Relaxed point defects in La2Zn2AsSbO2 (P4mm)

Each is one defect in a periodic cell, named by the atoms that it adds and removes. Nearby atoms may have rearranged, and its site needn't be the most stable one. Unless it was free, the lattice is the bulk crystal's, which may come from another functional.

Zn in place of one Sb atom (As8La16O16Sb7Zn17, charge +1), relaxed in r2SCAN:
64
Lattice="-8.316 -8.316 0 8.316 -8.316 0 0 -8.316 9.3668" pbc="T T T"
O 2.079 -12.487 -0.001
O 4.163 -10.394 0
O 4.162 -6.239 0.002
O -0.009 -10.407 0.083
O -2.084 -8.316 0.058
O 2.093 -8.316 0.101
O -0.009 -6.227 0.083
La -0.003 -16.635 1.126
La -4.16 -12.476 1.187
La -0.007 -12.505 1.204
La 4.156 -12.473 1.187
La -4.18 -8.317 1.188
La -0.005 -8.318 1.239
La 4.182 -8.318 1.212
La -0.007 -4.129 1.205
As -2.092 -14.532 2.893
As 2.059 -14.546 2.896
As -6.253 -10.409 2.899
As 6.226 -10.419 2.893
As -2.109 -10.402 2.99
As 2.092 -10.413 2.99
As -2.112 -6.231 2.989
As 2.094 -6.22 2.991
Zn 1.944 -16.634 4.3
Zn -0.017 -18.521 4.36
Zn -1.858 -16.634 4.373
Zn -0.02 -14.744 4.363
Zn 0 -10.464 4.449
Zn -0.001 -6.169 4.448
Zn -4.121 -14.545 4.486
Zn 4.124 -14.543 4.487
Zn -6.212 -12.45 4.506
Zn -2.099 -12.505 4.499
Zn 2.102 -12.501 4.504
Zn 6.216 -12.446 4.499
Zn -4.189 -10.404 4.488
Zn 4.194 -10.403 4.484
Zn -2.145 -8.316 4.478
Zn 2.16 -8.317 4.477
Sb 0.005 -20.586 6.16
Sb -3.907 -16.631 6.166
Sb 3.908 -16.631 6.166
Sb 0.003 -12.679 6.162
Sb -4.154 -12.47 6.228
Sb 4.159 -12.476 6.227
Sb 0.005 -8.318 6.164
Zn 0.09 -16.632 6.367
La -6.221 -14.536 8.174
La 6.219 -14.541 8.176
La -2.096 -10.407 8.175
La 2.095 -10.411 8.172
La -2.054 -18.696 8.252
La 2.057 -18.688 8.266
La -2.053 -14.569 8.251
La 2.056 -14.577 8.266
O -0.005 -22.866 9.308
O -6.228 -16.632 9.304
O 6.231 -16.632 9.312
O -0.004 -10.401 9.306
O -2.08 -20.799 9.358
O -4.166 -18.712 9.36
O -4.166 -14.552 9.36
O -2.08 -12.465 9.356
O 2.078 -12.461 9.365

Zn in place of one Sb atom (As8La16O16Sb7Zn17, charge +3), relaxed in r2SCAN:
64
Lattice="-8.316 -8.316 0 8.316 -8.316 0 0 -8.316 9.3668" pbc="T T T"
O -2.085 -12.485 0.004
O 2.088 -12.484 0.016
O -4.154 -10.405 0.017
O 4.16 -10.4 0.006
O -4.154 -6.227 0.016
O 4.16 -6.232 0.006
O -2.084 -4.145 0.004
O 2.087 -4.147 0.014
La -0.002 -16.632 1.166
La -4.154 -12.477 1.204
La -0.005 -12.47 1.17
La 4.164 -12.473 1.205
La -4.133 -8.315 1.161
La -0.005 -8.315 1.154
La 4.132 -8.315 1.156
La -0.005 -4.16 1.17
As 2.099 -10.401 2.949
As 2.098 -6.233 2.949
As -2.05 -14.551 2.992
As 2.046 -14.574 2.977
As -6.267 -10.378 2.978
As -2.093 -10.4 2.954
As 6.263 -10.395 2.992
As -2.092 -6.234 2.953
Zn -2.25 -16.632 4.326
Zn 2.229 -16.634 4.331
Zn 0.004 -18.824 4.409
Zn 0.002 -14.447 4.418
Zn 0.008 -10.402 4.394
Zn 0.007 -6.231 4.396
Zn -4.186 -14.527 4.516
Zn 4.185 -14.537 4.499
Zn -6.207 -12.499 4.51
Zn 2.108 -12.454 4.507
Zn 6.207 -12.507 4.533
Zn -2.106 -12.443 4.534
Zn -4.13 -10.41 4.505
Zn 4.128 -10.421 4.521
Zn -2.103 -8.316 4.456
Zn 2.113 -8.317 4.46
Zn -0.007 -16.637 5.733
Sb 0.007 -20.755 6.206
Sb -4.044 -16.63 6.231
Sb 4.04 -16.63 6.221
Sb -4.164 -12.466 6.237
Sb 0.01 -12.508 6.206
Sb 4.15 -12.48 6.238
Sb 0.007 -8.317 6.168
La 2.109 -18.753 8.211
La -2.106 -18.748 8.198
La -6.23 -14.554 8.203
La 6.233 -14.558 8.194
La -2.106 -14.516 8.199
La 2.108 -14.512 8.214
La -2.082 -10.39 8.192
La 2.088 -10.391 8.202
O -0.004 -22.866 9.348
O -0.006 -18.702 9.304
O -2.057 -16.632 9.293
O 2.057 -16.633 9.301
O -0.007 -14.561 9.304
O -0.003 -10.397 9.346
O -6.218 -16.631 9.352
O 6.229 -16.632 9.355

Zn in place of one Sb atom (As8La16O16Sb7Zn17, charge -3), loosely relaxed in r2SCAN:
64
Lattice="-8.316 -8.316 0 8.316 -8.316 0 0 -8.316 9.3668" pbc="T T T"
O -0.004 -10.433 0.007
O -6.255 -8.317 0.003
O 2.109 -8.323 0.003
O 6.252 -8.316 0.006
La -4.178 -12.489 1.128
La 4.162 -12.49 1.129
La -0.003 -8.326 1.114
La -0.003 -12.495 1.189
La -4.178 -8.325 1.182
La 4.165 -8.324 1.183
La -0.003 -4.156 1.173
La -0.004 -16.641 1.271
As -2.091 -14.565 2.935
As 2.103 -14.555 2.928
As -6.207 -10.514 2.878
As 6.22 -10.505 2.891
As -2.076 -10.428 2.917
As 2.079 -10.42 2.92
As -2.06 -6.297 2.919
As 2.066 -6.293 2.922
Zn -4.131 -14.574 4.414
Zn 4.148 -14.568 4.411
Zn -6.25 -12.478 4.434
Zn -2.046 -12.513 4.433
Zn 2.046 -12.514 4.433
Zn 6.257 -12.481 4.433
Zn -4.215 -10.371 4.405
Zn 4.225 -10.37 4.41
Zn 0.004 -10.328 4.409
Zn -2.078 -8.35 4.444
Zn 2.072 -8.343 4.444
Zn 0.005 -6.176 4.438
Zn 0.028 -18.381 4.57
Zn -1.815 -16.525 4.831
Zn 1.815 -16.487 4.822
Zn -0.015 -14.696 4.87
Sb 0.003 -20.747 6.168
Sb -4.2 -16.638 6.165
Sb 4.197 -16.638 6.16
Sb -4.149 -12.476 6.158
Sb 4.157 -12.481 6.155
Sb 0.001 -12.342 6.196
Sb -0.005 -8.259 6.172
Zn 0.004 -16.636 6.458
La -2.038 -18.674 8.113
La 2.043 -18.671 8.111
La -2.036 -14.601 8.094
La 2.042 -14.601 8.093
La -6.247 -14.554 8.164
La 6.247 -14.556 8.169
La -2.072 -10.385 8.178
La 2.075 -10.385 8.172
O -2.069 -20.794 9.313
O 2.071 -20.795 9.309
O -4.162 -18.708 9.302
O 4.151 -18.709 9.303
O -4.161 -14.576 9.298
O 4.149 -14.573 9.297
O -0.005 -14.543 9.345
O -2.071 -12.495 9.289
O 2.072 -12.493 9.281
O -0.005 -22.89 9.363
O -2.108 -16.638 9.363
O -0.004 -10.384 9.363

Zn in place of one Sb atom (As8La16O16Sb7Zn17, charge -2, atomic moments summing to 0.5 μB), relaxed in r2SCAN:
64
Lattice="-8.316 -8.316 0 8.316 -8.316 0 0 -8.316 9.3668" pbc="T T T"
O -0.003 -10.413 0.004
O -2.106 -8.32 0.007
O 2.107 -8.32 0.014
O -0.004 -6.226 0
La -4.172 -12.477 1.131
La 4.155 -12.48 1.135
La -0.002 -8.319 1.136
La -0.006 -16.636 1.235
La -0.006 -12.481 1.178
La -4.185 -8.321 1.184
La 4.174 -8.322 1.187
La -0.004 -4.157 1.178
As -2.088 -14.537 2.933
As 2.094 -14.539 2.935
As -6.208 -10.456 2.896
As -2.078 -10.396 2.928
As 2.076 -10.403 2.93
As 6.223 -10.438 2.911
As -2.077 -6.261 2.923
As 2.078 -6.264 2.927
Zn -4.124 -14.578 4.435
Zn 4.141 -14.569 4.435
Zn -6.239 -12.467 4.431
Zn -2.076 -12.486 4.44
Zn 2.078 -12.492 4.445
Zn 6.242 -12.464 4.43
Zn -4.2 -10.363 4.429
Zn 0.002 -10.392 4.417
Zn 4.208 -10.364 4.429
Zn 2.079 -8.328 4.449
Zn 0.003 -6.205 4.418
Zn 0.027 -18.417 4.513
Zn -2.08 -8.325 4.45
Zn -0.005 -14.784 4.585
Zn -1.862 -16.612 4.819
Zn 1.878 -16.588 4.805
Sb 0.002 -20.73 6.149
Sb -4.207 -16.635 6.183
Sb 4.209 -16.632 6.182
Sb -4.159 -12.471 6.168
Sb 0.002 -12.488 6.163
Sb 4.164 -12.471 6.169
Sb -0.002 -8.299 6.167
Zn 0.014 -16.63 6.416
La -2.05 -18.67 8.137
La 2.054 -18.67 8.134
La -2.048 -14.601 8.132
La 2.052 -14.601 8.13
La -6.245 -14.551 8.171
La 6.244 -14.551 8.176
La -2.073 -10.398 8.18
La 2.071 -10.393 8.17
O -2.071 -20.784 9.313
O 2.072 -20.786 9.314
O -4.169 -18.703 9.307
O 4.154 -18.708 9.315
O -4.169 -14.568 9.313
O 4.155 -14.565 9.315
O -2.072 -12.49 9.308
O 2.07 -12.487 9.3
O -0.005 -22.878 9.358
O -6.256 -16.632 9.36
O 6.252 -16.632 9.359
O -0.005 -10.391 9.358

Zn in place of one La atom (As8La15O16Sb8Zn17, charge -1), relaxed in r2SCAN:
64
Lattice="-8.316 -8.316 0 8.316 -8.316 0 0 -8.316 9.3668" pbc="T T T"
O 2.073 -8.3 0.065
O 0.014 -6.238 0.059
O 4.129 -6.237 0.058
O 2.072 -4.176 0.065
La 0 -16.624 1.124
La 0.003 -12.486 1.126
La 4.14 -12.482 1.122
La -4.173 -8.308 1.123
La -4.144 -12.451 1.195
La -0.032 -8.341 1.197
La 4.173 -8.342 1.194
La -0.03 -4.135 1.196
As -2.058 -14.557 2.928
As 2.079 -14.564 2.897
As -6.237 -10.376 2.929
As -2.078 -10.398 2.871
As 2.078 -10.422 2.93
As 6.237 -10.403 2.871
As -2.092 -6.241 2.919
As 2.079 -6.24 2.948
Zn -0.027 -18.674 4.44
Zn 4.15 -14.553 4.44
Zn -4.121 -14.549 4.444
Zn -4.123 -10.352 4.441
Zn -0.024 -10.43 4.441
Zn 4.19 -10.434 4.441
Zn -0.025 -6.236 4.443
Zn -2.056 -16.667 4.467
Zn 2.074 -16.616 4.484
Zn 0.023 -14.553 4.455
Zn 2.075 -12.505 4.481
Zn 6.206 -12.453 4.462
Zn -6.24 -12.436 4.475
Zn -2.053 -12.446 4.468
Zn 2.077 -8.358 4.475
Zn -2.11 -8.343 4.464
Sb -0.015 -20.779 6.163
Sb -4.148 -16.642 6.163
Sb 0.009 -16.612 6.183
Sb 4.141 -16.603 6.18
Sb -4.148 -12.459 6.164
Sb 0.012 -12.492 6.183
Sb 4.141 -12.498 6.179
Sb -0.015 -8.324 6.164
La -2.082 -18.713 8.131
La -6.24 -14.553 8.113
La -2.082 -10.394 8.132
La 2.076 -18.627 8.164
La -1.998 -14.553 8.161
La 6.147 -14.552 8.162
La 2.077 -10.477 8.163
O -0.019 -22.87 9.283
O -2.087 -20.787 9.319
O 2.074 -20.782 9.285
O -4.165 -18.715 9.316
O -0.012 -18.709 9.313
O 4.15 -18.707 9.315
O -6.24 -16.642 9.287
O -2.078 -16.633 9.316
O 6.229 -16.635 9.317
O -4.157 -14.553 9.284
Zn 2.071 -14.554 9.256
O -2.079 -12.474 9.316
O -0.011 -10.398 9.311

One O vacancy (As16La32O31Sb16Zn32, charge +2), relaxed in r2SCAN:
127
Lattice="8.316 8.316 -9.3668 8.316 -8.316 -9.3668 -8.316 8.316 -9.3668" pbc="T T T"
La 8.11 8.317 -26.771
As 6.23 6.236 -25.151
As 6.228 10.394 -25.15
Zn 8.337 6.244 -23.619
Zn 6.237 8.315 -23.619
Sb 4.17 4.175 -21.906
Sb 8.322 4.166 -21.915
Sb 4.159 8.316 -21.899
Sb 4.169 12.458 -21.906
La 2.08 2.26 -20.064
La 2.079 14.373 -20.064
La 6.227 2.07 -19.931
La 10.395 2.087 -19.943
La 6.23 6.237 -19.914
La 2.08 6.271 -19.923
La 2.079 10.363 -19.922
La 6.23 10.397 -19.914
O 0.097 1.973 -18.75
O 4.058 1.972 -18.751
O 8.308 2.077 -18.766
O 12.48 2.077 -18.765
O 2.08 4.16 -18.78
O 10.395 4.155 -18.75
O 2.08 12.474 -18.779
O 0.098 14.661 -18.752
O 6.247 0 -18.723
O 14.542 0 -18.723
O 6.205 4.126 -18.749
O 0.004 6.229 -18.729
O 4.154 6.228 -18.728
O 8.306 6.228 -18.747
O 2.08 8.316 -18.74
O 6.232 8.316 -18.747
O 0.004 10.406 -18.728
O 4.154 10.406 -18.728
La 8.352 0 -17.556
La 12.435 0 -17.556
La 0.007 4.145 -17.552
La 4.15 4.145 -17.551
La 8.315 4.151 -17.563
La 12.474 4.151 -17.563
La 8.313 8.316 -17.555
La 0.007 12.488 -17.552
La -0.006 8.316 -17.536
La 4.164 8.316 -17.536
La 4.362 -0.001 -17.403
As 6.249 -2.079 -15.785
As 10.396 -2.082 -15.79
As 2.081 -2.027 -15.846
As 2.079 2.022 -15.848
As 6.249 2.079 -15.785
As 10.395 2.081 -15.791
As -2.094 6.244 -15.771
As 2.08 6.231 -15.798
As 6.254 6.246 -15.769
As -2.094 10.386 -15.771
As 2.08 10.401 -15.795
Zn 4.146 -2.072 -14.258
Zn 8.334 -2.069 -14.251
Zn 12.46 -2.069 -14.254
Zn 2.079 -0.001 -14.267
Zn 6.238 0 -14.254
Zn 10.395 0 -14.27
Zn 0.02 2.072 -14.254
Zn 4.146 2.072 -14.259
Zn 8.333 2.07 -14.252
Zn 12.459 2.07 -14.253
Zn 2.08 4.139 -14.309
Zn -2.063 4.171 -14.278
Zn 6.22 4.172 -14.279
Zn 10.394 4.161 -14.276
Zn 0.006 6.24 -14.251
Zn 4.154 6.24 -14.251
Zn 2.08 8.315 -14.27
Zn 0.006 10.393 -14.25
Zn -2.062 12.46 -14.278
Zn 2.08 12.487 -14.3
Zn 8.337 6.246 -14.235
Zn -2.095 8.315 -14.239
Zn 6.257 8.315 -14.231
Zn 4.156 10.392 -14.25
Sb 0.008 4.151 -12.551
Sb 4.15 4.15 -12.552
Sb 4.152 -4.149 -12.55
Sb 8.304 -4.141 -12.539
Sb 0.003 0.001 -12.533
Sb 4.155 0.001 -12.535
Sb 8.315 0.001 -12.532
Sb 8.304 4.142 -12.539
Sb -4.199 8.316 -12.482
Sb -0.003 8.316 -12.53
Sb 4.161 8.316 -12.528
La 6.246 -6.245 -10.564
La 2.079 -2.078 -10.553
La 2.079 2.079 -10.553
La -2.088 6.246 -10.564
La 2.079 6.23 -10.576
La 6.247 6.246 -10.565
La 6.244 -2.079 -10.546
La 6.244 2.08 -10.547
O 6.269 -4.189 -9.382
O 4.166 -2.088 -9.38
O 2.079 0 -9.379
O 6.243 0.001 -9.38
O -0.01 2.09 -9.38
O 4.167 2.09 -9.38
O -2.111 4.19 -9.382
O 2.079 4.162 -9.384
O 6.269 4.19 -9.383
O -0.008 6.24 -9.399
O 4.165 6.24 -9.398
O -4.259 6.347 -9.383
O 2.078 8.316 -9.393
La 4.159 0 -8.188
La -4.166 4.171 -8.183
La -0.001 4.166 -8.196
La 4.158 4.166 -8.196
As 2.08 -2.079 -6.419
As -2.061 2.069 -6.403
As 2.08 2.079 -6.419
Zn 4.141 -2.071 -4.87
Zn 2.08 0 -4.913
Zn 0.022 2.071 -4.869
Zn 4.142 2.071 -4.87
Zn -2.095 4.143 -4.912
Zn 2.079 4.155 -4.91
Sb 0.045 0.001 -3.112
